Relaxed point defects in Y3InN (Pm-3m)

Each is one defect in a periodic cell, named by the atoms that it adds and removes. Nearby atoms may have rearranged, and its site needn't be the most stable one. Unless it was free, the lattice is the bulk crystal's, which may come from another functional.

One interstitial N atom (In16N17Y48, net moment 4.4 μB), relaxed in r2SCAN with the lattice free:
81
Lattice="9.6251 9.6251 0 0 9.6251 9.6381 9.6251 -9.6251 0" pbc="T T T"
Y 7.225 -4.815 2.4
Y 12.027 -4.815 2.4
Y 4.812 -2.402 2.4
N 7.219 -2.408 2.4
Y 9.626 -2.397 2.4
N 12.034 -2.408 2.4
Y 14.441 -2.402 2.4
Y 7.23 -0.001 2.4
Y 12.022 -0.001 2.4
N 2.417 2.415 2.4
Y 4.812 2.4 2.4
N 7.219 2.406 2.4
Y 9.626 2.395 2.4
N 12.034 2.406 2.4
Y 14.441 2.4 2.4
N 16.836 2.415 2.4
Y 7.225 4.814 2.4
Y 12.027 4.814 2.4
N 7.211 7.209 2.4
N 12.042 7.209 2.4
Y 9.626 7.316 2.4
Y 7.318 9.624 2.4
N 9.626 9.624 2.4
Y 11.935 9.624 2.4
Y 9.626 11.933 2.4
In 9.626 -4.805 4.81
Y 7.215 -2.412 4.809
In 4.822 -0.001 4.81
In 9.626 -0.001 4.807
In 14.431 -0.001 4.81
Y 2.429 2.426 4.818
Y 7.215 2.41 4.809
Y 12.038 2.41 4.809
Y 16.824 2.426 4.818
In 4.814 4.812 4.808
In 9.626 4.804 4.81
In 14.439 4.812 4.808
Y 2.412 7.213 4.809
Y 7.199 7.197 4.818
Y 12.054 7.197 4.818
In 9.626 9.624 4.954
Y 9.626 -2.402 7.22
Y 7.225 -0.001 7.22
Y 12.028 -0.001 7.22
Y 4.814 2.41 7.219
N 7.218 2.407 7.217
Y 9.626 2.401 7.22
N 12.035 2.407 7.217
Y 14.439 2.41 7.219
Y 2.412 4.812 7.219
Y 7.215 4.812 7.219
Y 12.038 4.812 7.219
Y 16.84 4.812 7.219
N 2.41 7.216 7.217
Y 4.814 7.213 7.219
N 7.218 7.216 7.222
Y 9.626 7.223 7.218
N 12.035 7.216 7.222
Y 14.439 7.213 7.219
N 16.843 7.216 7.217
Y 7.225 9.624 7.218
Y 12.028 9.624 7.218
N 7.218 12.033 7.222
Y 9.626 12.026 7.218
N 12.035 12.033 7.222
In 9.626 -0.001 9.484
Y 7.199 2.426 9.62
Y 12.054 2.426 9.62
In 4.814 4.812 9.63
In 9.626 4.82 9.629
In 14.439 4.812 9.63
Y 2.429 7.197 9.62
Y 7.215 7.213 9.629
Y 12.038 7.213 9.629
Y 16.824 7.197 9.62
In 4.822 9.624 9.629
In 9.626 9.624 9.632
In 14.431 9.624 9.629
Y 7.215 12.035 9.629
Y 12.038 12.035 9.629
In 9.626 14.429 9.629
